Relaxed structures: amorphous Sb22Ge14Se64

A learned potential made each cell by melting and quenching, and DFT then relaxed it at 0 K.

A cell of the glass, with its volume free (14 Ge, 22 Sb and 64 Se atoms), relaxed in r2SCAN+rVV10:
100
Lattice="14.6825 0 0 0 14.6825 0 0 0 14.6825" pbc="T T T"
Se 5.603 2.333 0.289
Ge 7.927 3.068 0.425
Se 11.455 4.694 0.386
Ge 6.239 6.538 1.098
Sb 13.645 3.525 1.228
Se 8.244 5.276 1.256
Sb 13.917 14.13 1.37
Se 13.172 7.811 1.534
Se 6.375 13.214 1.511
Sb 1.06 7.589 1.612
Se 9.179 1.607 1.764
Ge 5.493 0.683 2.008
Se 3.25 -0.001 2.12
Se 4.267 5.695 2.126
Ge 11.284 11.617 2.056
Sb 1.999 2.264 2.269
Se 9.018 11.008 2.281
Se 11.472 13.975 2.307
Se 6.704 8.268 2.681
Se 1.094 9.951 2.81
Se 0.118 0.834 3.388
Sb 3.623 10.176 3.429
Sb 8.141 13.207 3.447
Se 1.187 5.918 3.604
Se 12.392 10.452 3.762
Se 12.001 2.837 3.851
Ge 5.249 6.9 3.982
Se 9.981 7.335 4.019
Se 6.337 1.346 4.117
Sb 9.43 2.912 4.135
Se 2.809 3.028 4.56
Sb 0.591 12.425 4.85
Se 6.603 11.669 4.872
Se 6.364 5.071 4.999
Sb 10.149 9.739 5.061
Se 3.793 8.28 5.23
Se 3.097 11.943 5.248
Sb 12.24 0.792 5.515
Sb 4.12 0.997 5.579
Sb 0.282 7.202 5.703
Se 9.621 0.951 5.833
Se 13.075 5.476 6.032
Ge 11.068 6.68 6.008
Se 7.337 8.375 6.703
Se 14.124 10.939 6.672
Se 0.853 14.339 6.65
Ge 7.521 6.032 6.861
Se 9.691 5.038 7.085
Se 1.782 5.611 7.134
Se 11.432 8.717 7.124
Ge 7.12 12.345 7.074
Se 4.706 3.006 7.189
Se 13.167 2.459 7.298
Se 6.717 0.012 7.374
Se 9.281 11.723 7.758
Ge 14.287 12.849 8.015
Se 12.065 13.64 8.425
Se 5.522 11.408 8.527
Se 6.427 5.527 8.897
Sb 6.177 8.14 9.065
Ge 12.583 1.17 9.186
Ge 4.035 2.277 9.318
Se 0.397 8.573 9.466
Sb 1.171 6.041 9.615
Se 3.373 14.566 9.632
Se 10.57 2.243 9.779
Sb 5.973 13.868 9.757
Se 0.771 12.115 9.907
Se 13.609 4.794 10.16
Sb 8.49 11.064 10.276
Sb 11.904 6.748 10.35
Se 8.345 8.449 10.424
Se 2.443 3.319 10.576
Se 14.333 1.086 10.796
Se 5.923 1.97 10.789
Se 11.037 10.834 10.98
Se 8.957 14.16 11.111
Se 3.519 10.582 11.25
Se 9.947 5.424 11.39
Ge 1.744 8.975 11.372
Sb 14.113 13.327 11.736
Se 2.741 6.878 12.02
Sb 3.831 0.866 12.161
Sb 11.038 3.217 12.174
Se 12.568 7.891 12.624
Se 5.211 13.293 12.705
Se 10.65 14.242 12.789
Se 8.513 2.657 12.852
Ge 10.536 11.818 13.055
Se 0.568 9.888 13.244
Se 1.559 13.694 13.265
Sb 7.69 13.971 13.448
Se 8.242 11.369 13.502
Se 5.979 7.535 13.631
Sb 2.746 11.289 13.617
Se 3.694 7.973 13.979
Se 0.294 5.014 14.143
Ge 13.027 6.368 14.334
Se 13.633 1.403 14.381
Se 12.117 10.943 14.594

A cell of the glass, with its volume free (14 Ge, 22 Sb and 64 Se atoms), relaxed in r2SCAN+rVV10:
100
Lattice="14.5899 0 0 0 14.5899 0 0 0 14.5899" pbc="T T T"
Se 8.15 6.194 0.04
Ge 2.95 13.95 0.02
Se 4.885 4.041 0.324
Ge 0.705 8.735 0.367
Sb 6.88 14.488 0.517
Ge 12.585 0.352 0.885
Ge 9.897 4.829 0.945
Se 2.147 10.595 0.864
Se 10.235 14.242 0.943
Se 1.771 6.786 1.237
Se 10.449 11.902 1.229
Se 13.106 9.05 1.297
Se 9.126 2.601 1.383
Se 13.882 13.116 1.625
Se 5.452 8.595 2.114
Se 6.585 12.395 2.107
Se 13.089 2.213 2.271
Se 9.253 8.64 2.342
Se 5.808 1.407 2.395
Se 2.829 13.733 2.394
Sb 2.279 4.048 3.097
Sb 7.305 7.036 3.133
Se 10.489 5.43 3.179
Sb 3.22 7.845 3.224
Ge 5.124 13.898 3.169
Sb 12.078 11.819 3.461
Sb 9.935 2.986 3.868
Sb 3.659 11.15 3.979
Sb 13.938 0.491 4.089
Se 0.093 5.013 4.116
Se 3.997 5.628 4.293
Se 11.56 14.081 4.497
Se 1.156 11.359 4.639
Ge 9.571 9.056 4.663
Se 7.484 3.677 4.764
Se 2.393 2.312 5.067
Se 9.914 11.311 5.14
Se 7.976 14.427 5.311
Se 4.545 13.208 5.356
Se 11.5 7.916 5.629
Se 7.635 8.109 5.575
Ge 0.495 3.482 5.878
Se 4.119 9.438 6
Se 13.226 2.063 6.159
Sb 13.016 9.87 6.313
Se 0.369 8.113 6.439
Ge 1.853 9.916 6.402
Sb 6.301 1.254 6.702
Se 10.595 4.867 6.72
Ge 8.33 4.207 6.913
Sb 7.604 12.537 7.075
Se 13.714 13.503 7.315
Se 0.817 4.579 7.969
Se 8.227 2.217 8.181
Se 7.235 5.869 8.18
Se 2.518 0.521 8.312
Se 9.922 12.904 8.258
Se 4.392 4.027 8.362
Se 2.016 11.203 8.386
Sb 10.123 6.766 8.543
Se 6.105 14.048 8.603
Sb 12.92 4.164 8.779
Se 12.703 10.143 8.924
Ge 14.353 11.837 8.873
Sb 0.046 0.541 9.089
Se 12.804 6.748 9.061
Se 9.052 9.815 9.719
Sb 2.695 2.677 9.778
Se 11.299 1.287 9.945
Se 5.12 11.008 9.853
Sb 6.422 3.927 10.014
Se 3.118 7.564 10.201
Sb 9.387 14.152 10.423
Se 9.837 5.345 10.774
Se 0.085 13.109 10.819
Se 7.701 8.264 10.94
Sb 2.996 10.038 11.085
Se 4.678 1.943 11.428
Se 13.416 3.945 11.433
Ge 6.278 10.062 11.654
Se 11.181 12.635 11.681
Se 5.804 5.89 11.802
Ge 9.72 10.817 11.777
Sb 12.025 6.237 11.908
Sb 11.364 2.423 12.316
Se 1.9 4.52 12.481
Sb 3.149 6.863 12.717
Se 0.662 8.224 12.677
Se 7.717 11.649 12.736
Se 7.921 2.644 12.88
Se 13.123 0.676 13.209
Se 10.718 9.185 13.189
Se 4.618 9.584 13.228
Ge 3.529 2.994 13.254
Ge 6.788 4.535 13.522
Se 4.984 13.707 13.495
Se 1.653 12.111 13.667
Se 1.885 1.436 14.069
Sb 12.434 10.917 14.168
Se 11.918 4.893 14.334

A cell of the glass, with its volume free (14 Ge, 22 Sb and 64 Se atoms), relaxed in r2SCAN+rVV10:
100
Lattice="14.5725 0 0 0 14.5725 0 0 0 14.5725" pbc="T T T"
Se 7.371 2.384 0.101
Se 4.874 9.955 0.306
Se 4.49 5.107 0.407
Ge 0.47 4.743 0.538
Se 6.962 13.262 0.593
Se 11.673 12.305 0.828
Ge 1.447 1.055 1.081
Se 3.721 1.735 1.082
Se 0.845 9.875 1.119
Se 13.32 6.258 1.204
Se 10.027 0.582 2.105
Sb 10.655 10.238 2.111
Se 7.103 8.269 2.198
Sb 5.53 11.51 2.241
Se 3.216 12.637 2.17
Sb 12.69 0.673 2.341
Sb 10.236 3.592 2.433
Se 1.93 5.042 2.389
Se 10.354 6.395 2.548
Sb 4.547 7.736 2.505
Se 7.068 4.377 2.737
Sb 14.297 11.64 2.759
Sb 0.328 6.997 3.154
Se 12.709 3.043 3.289
Ge 8.123 6.447 3.254
Se 1.082 1.037 3.449
Sb 3.716 0.647 3.514
Se 12.706 9.689 3.59
Se 3.817 9.747 4.077
Se 8.92 12.236 4.082
Se 7.063 1.013 4.37
Se 12.404 13.584 4.511
Se 4.586 6.139 4.627
Sb 9.624 0.312 4.698
Se 4.067 2.931 4.81
Se 1.081 11.514 5.048
Se 13.739 5.681 5.192
Se 9.841 3.224 5.271
Sb 7.269 3.789 5.296
Se 0.929 4.226 5.743
Se 8.033 6.564 5.666
Sb 10.705 6.182 5.897
Sb 4.342 8.198 6.148
Ge 14.121 12.987 6.053
Se 4.429 13.921 6.521
Ge 6.57 0.298 6.637
Se 1.761 7.967 6.578
Se 6.55 10.842 6.608
Sb 9.044 11.592 6.586
Sb 3.76 1.967 7.219
Se 10.921 8.487 7.238
Se 0.709 0.009 7.407
Ge 1.811 5.749 7.353
Se 8.508 13.954 7.653
Se 12.955 11.922 7.878
Se 3.966 4.967 8.045
Se 6.25 2.148 8.085
Se 10.649 4.984 8.216
Se 2.021 11.156 8.652
Ge 9.937 7.129 8.899
Ge 6.16 11.063 8.937
Se 7.559 7.108 8.962
Ge 0.323 12.778 8.988
Sb 14.158 3.32 9.161
Se 0.338 5.829 9.229
Se 11.736 0.514 9.5
Se 5.064 13.127 9.534
Se 4.766 9.245 9.57
Se 1.77 2.291 10.241
Se 8.205 10.868 10.158
Sb 2.986 4.57 10.599
Ge 3.075 10.536 10.688
Se 9.08 2.731 11.09
Se 10.468 7.865 11.07
Se 0.249 13.45 11.247
Ge 11.357 2.058 11.301
Se 12.816 3.917 11.324
Sb 7.928 8.339 11.254
Ge 12.429 13.717 11.325
Se 11.423 11.579 11.428
Se 5.226 3.374 11.462
Se 4.409 12.378 11.68
Se 8.094 14.015 11.916
Se 4.633 7.115 11.999
Se 1.785 9.459 12.26
Ge 5.658 5.187 12.948
Sb 7.321 11.773 12.87
Se 1.121 5.624 12.981
Se 11.791 0.574 13.111
Ge 8.918 3.586 13.294
Se 7.938 5.774 13.266
Sb 6.173 0.506 13.372
Sb 12.862 10.887 13.533
Se 8.986 9.745 13.862
Sb 2.989 7.118 14.021
Se 11.014 3.752 14.266
Se 11.21 8.891 14.284
Se 14.558 2.502 14.449
Sb 2.482 11.504 14.436
Se 0.646 13.696 14.545

A cell of the glass, with its volume free (14 Ge, 22 Sb and 64 Se atoms), relaxed in r2SCAN+rVV10:
100
Lattice="14.5347 0 0 0 14.5347 0 0 0 14.5347" pbc="T T T"
Sb 11.773 0.559 0.022
Se 9.745 3.076 0.036
Ge 11.429 4.749 0.119
Se 13.602 8.745 0.119
Se 5.186 2.53 0.187
Sb 4.008 4.817 0.23
Sb 11.087 8.299 0.72
Se 9.573 13.903 0.771
Se 0.807 0.67 1.068
Se 1.699 11.397 1.187
Ge 14.496 12.993 1.318
Se 4.747 13.247 1.433
Se 2.539 7.986 1.496
Se 8.349 7.098 1.848
Se 2.22 3.967 1.862
Sb 5.345 9.605 2.071
Sb 0.45 9.368 2.264
Se 11.581 5.548 2.381
Se 7.709 10.928 2.357
Sb 11 11.744 2.566
Sb 2.86 0.908 2.68
Se 6.214 7.2 2.879
Se 11.303 1.814 2.988
Sb 9.117 0.425 3.142
Se 7.69 3.831 3.359
Sb 13.849 4.076 3.356
Se 13.319 12.74 3.36
Sb 2.786 6.33 3.657
Se 11.457 9.359 3.797
Sb 9.053 8.391 4.026
Se 0.228 6.405 4.172
Sb 10.231 3.851 4.305
Se 2.368 13.402 4.377
Se 1.605 2.426 4.582
Se 9.86 12.927 4.593
Se 5.771 1.021 4.869
Se 3.188 8.536 5.201
Ge 7.198 2.85 5.46
Se 9.741 6.284 5.501
Se 12.543 3.985 5.607
Ge 1.538 0.455 5.906
Se 9.346 2.032 6.075
Se 2.999 4.872 6.446
Sb 12.865 12.654 6.619
Sb 6.903 6.67 6.68
Se 8.118 10.239 6.671
Se 5.038 12.283 6.813
Ge 5.093 0.143 6.983
Se 13.985 0.446 6.991
Ge 3.139 7.144 7.104
Se 0.342 11.089 7.165
Se 6.383 4.175 7.252
Sb 0.415 5.015 7.255
Se 11.725 9.237 7.463
Se 3.014 0.884 7.773
Ge 7.006 11.779 8.094
Ge 9.479 9.066 8.247
Se 1.063 7.354 8.285
Se 8.308 13.788 8.292
Sb 10.358 4.176 8.422
Se 5.036 7.483 8.478
Se 8.52 6.957 8.742
Se 6.492 0.643 8.843
Se 11.779 2.1 8.891
Se 12.413 5.791 8.941
Se 11.789 12.9 8.99
Se 0.925 3.355 9.276
Ge 11.825 10.585 9.443
Ge 0.697 11.153 9.497
Se 2.681 9.902 9.586
Sb 4.106 12.072 10.025
Se 6.36 10.778 10.115
Se 1.121 13.408 10.18
Se 9.739 9.978 10.407
Sb 13.151 3.795 10.455
Se 5.213 4.018 10.796
Sb 2.368 5.683 10.803
Se 13.633 10.029 10.847
Se 9.634 4.476 10.982
Sb 6.007 6.476 11.379
Se 0.024 6.526 11.627
Se 11.311 0.75 11.959
Se 4.13 0.163 12.237
Se 7.617 1.41 12.183
Ge 9.722 2.479 12.228
Se 3.765 7.387 12.311
Se 3.647 11.271 12.621
Sb 1.91 13.316 12.69
Ge 6.342 3.315 12.802
Se 2.231 3.963 12.914
Se 7.34 12.57 13.149
Se 10.973 6.587 13.249
Se 7.171 5.396 13.535
Ge 5.072 13.026 13.724
Se 10.065 10.287 13.793
Se 13.023 12.78 14.004
Sb 0.511 5.661 14.054
Se 6.049 9.164 14.137
Se 13.431 3.592 14.205
Ge 7.84 10.683 14.527

A cell of the glass, with its volume free (14 Ge, 22 Sb and 64 Se atoms), relaxed in r2SCAN+rVV10:
100
Lattice="14.4965 0 0 0 14.4965 0 0 0 14.4965" pbc="T T T"
Se 2.638 7.791 0.13
Ge 12.356 9.962 0.115
Se 0.414 4.576 0.529
Se 1.195 12.297 0.622
Sb 14.302 0.114 0.721
Se 3.978 4.19 0.695
Se 11.096 5.824 0.68
Se 8.114 7.868 0.715
Se 6.93 1.907 1.077
Ge 2.992 13.687 1.328
Sb 9.971 2.416 1.428
Sb 6.852 9.988 1.548
Se 13.987 9.07 1.573
Se 11.127 11.281 1.688
Ge 12.906 4.818 1.815
Sb 2.288 5.736 1.849
Se 1.703 0.9 2.322
Se 12.548 2.517 2.266
Sb 10.12 7.678 2.444
Sb 5.905 3.984 2.514
Se 4.968 8.468 2.489
Se 4.7 12.751 2.625
Se 9.768 0.25 2.872
Sb 3.162 10.283 2.998
Ge 12.938 10.589 3.083
Sb 7.187 0.617 3.353
Se 13.29 6.146 3.777
Se 4.449 2.261 3.876
Se 9.308 5.747 3.947
Se 14.252 12.347 4.01
Se 1.58 8.33 4.209
Se 8.361 9.236 4.269
Se 0.711 3.049 4.536
Se 7.95 2.748 4.642
Se 5.227 5.726 4.968
Se 12.297 9.501 5.08
Se 11.391 3.123 5.372
Ge 13.419 4.392 5.357
Se 3.897 10.934 5.401
Se 8.773 12.841 5.404
Sb 2.757 5.735 5.818
Sb 8.092 7.051 5.878
Sb 10.966 14.207 5.917
Se 2.442 0.061 6.102
Sb 5.748 3.028 6.059
Ge 13.572 11.313 6.074
Ge 2.332 9.339 6.192
Sb 9.439 10.488 6.262
Ge 1.511 2.175 6.608
Se 6.186 0.573 7.069
Se 10.435 7.587 7.205
Se 14.115 5.502 7.336
Se 7.057 9.714 7.302
Ge 10.278 3.195 7.475
Se 8.238 4.462 7.504
Se 0.739 10.525 7.522
Se 3.163 7.608 7.62
Se 12.238 12.527 7.592
Se 3.061 3.683 7.651
Se 14.077 1.517 7.849
Se 9.719 0.921 7.875
Ge 4.094 14.384 7.856
Se 4.416 12.136 8.494
Ge 13.624 3.644 8.773
Ge 8.186 9.73 9.324
Se 9.145 11.973 9.347
Se 11.37 4.133 9.368
Se 9.861 7.97 9.451
Se 6.216 6.771 9.768
Se 3.437 0.875 9.94
Se 6.475 2.88 9.93
Sb 7.959 4.945 10.377
Se 14.211 9.114 10.378
Se 0.561 3.745 10.63
Se 1.035 12.675 10.625
Sb 1.481 7.209 10.79
Se 12.386 0.598 10.872
Sb 3.612 12.931 10.886
Se 3.489 8.82 10.973
Se 7.012 9.857 11.366
Sb 11.394 10.56 11.463
Ge 8.082 12.005 11.46
Se 3.507 4.998 11.688
Se 6.773 13.898 11.8
Sb 10.382 1.965 11.902
Ge 13.731 2.224 11.943
Sb 1.012 10.566 12.13
Sb 5.34 3.132 12.244
Sb 5.129 6.979 12.151
Se 12.109 3.693 12.848
Se 9.842 12.028 13.012
Se 7.164 4.76 13.058
Se 11.365 8.484 13.09
Se 13.208 11.679 13.102
Se 0.989 1.381 13.253
Se 0.706 7.555 13.323
Se 5.487 10.732 13.906
Se 4.056 14.492 13.859
Se 10.296 0.604 14.101
Sb 6.252 13.221 14.37

A cell of the glass, with its volume free (14 Ge, 22 Sb and 64 Se atoms), relaxed in r2SCAN+rVV10:
100
Lattice="14.6272 0 0 0 14.6272 0 0 0 14.6272" pbc="T T T"
Se 7.162 0.831 0.123
Se 12.887 13.653 0.103
Se 14.533 1.957 0.206
Se 13.716 7.452 0.196
Se 4.963 1.551 0.417
Ge 0.421 12.748 0.388
Ge 12.573 3.255 0.567
Se 2.728 7.9 0.715
Se 10.264 6.213 0.847
Se 10.554 2.109 0.928
Sb 1.362 5.723 0.944
Se 9.43 12.425 0.896
Se 4.862 11.976 1.063
Sb 0.526 9.307 1.414
Se 8.056 9.22 1.479
Se 12.185 10.082 1.748
Sb 3.583 14.212 1.666
Sb 12.284 6.823 2.321
Se 3.121 4.3 2.359
Ge 8.7 7.12 2.39
Se 13.312 4.419 2.524
Se 0.694 12.48 2.738
Se 6.903 5.649 2.819
Sb 9.513 10.788 2.92
Ge 11.123 1.659 3.192
Ge 5.408 11.209 3.255
Se 13.404 1.088 3.437
Sb 12.841 13.156 3.365
Se 6.737 2.523 3.513
Se 5.083 8.931 3.802
Se 5.899 0.344 3.92
Se 0.992 7.23 3.886
Se 9.623 14.592 3.888
Se 7.434 11.936 4.233
Se 3.712 12.33 4.469
Se 9.615 7.414 4.584
Se 10.544 3.411 4.68
Sb 2.738 5.351 4.685
Se 13.343 9.69 5.038
Se 2.032 0.379 5.306
Sb 8.547 1.855 5.335
Sb 7.859 5.514 5.271
Se 0.719 3.939 5.515
Ge 4.336 0.687 5.701
Sb 6.836 9.175 5.707
Ge 14.372 7.74 5.874
Se 13.394 13.321 5.886
Se 4.405 2.974 6.389
Se 10.136 11.351 6.517
Se 12.747 6.159 6.569
Se 6.114 6.809 6.613
Ge 4.103 11.979 6.791
Sb 1.954 2.287 7.092
Sb 12.697 11.162 7.145
Se 1.895 11.35 7.35
Se 4.946 14.049 7.629
Se 1.313 7.597 7.656
Se 5.529 10.348 7.696
Sb 14.552 5.459 8.357
Se 9.989 0.35 8.596
Se 10.823 4.269 8.562
Se 10.959 8.297 8.563
Sb 9.162 12.4 8.696
Se 7.095 3.862 8.798
Se 14.569 14.042 8.821
Sb 13.092 1.373 9.64
Sb 2.431 10.24 9.655
Ge 11.258 6.293 9.803
Se 3.402 3.813 9.916
Se 5.313 7.17 10.038
Ge 9.03 4.111 10.148
Se 7.891 9.729 10.218
Se 14.521 10.349 10.245
Se 11.219 11.72 10.155
Ge 5.49 4.841 10.278
Ge 10.243 9.553 10.484
Se 13.485 6.364 10.601
Se 5.636 0.784 10.918
Se 0.604 2.255 10.941
Se 2.878 12.493 10.876
Ge 9.864 0.545 10.962
Sb 0.327 12.789 11.084
Se 9.49 6.111 11.381
Se 12.091 0.375 11.786
Se 8.991 2.506 11.893
Se 8.784 13.29 11.99
Sb 3.987 2.407 12.13
Se 4.925 10.059 12.454
Se 5.817 4.272 12.582
Sb 4.721 7.474 12.583
Se 10.639 8.77 12.636
Sb 7.557 9.8 12.819
Sb 6.374 13.866 12.844
Ge 0.027 3.39 12.924
Se 12.525 4.454 13.147
Se 1.871 4.896 13.132
Se 7.145 7.305 13.502
Se 0.617 10.691 13.854
Se 2.151 14.115 14.107
Sb 11.503 11.381 14.28
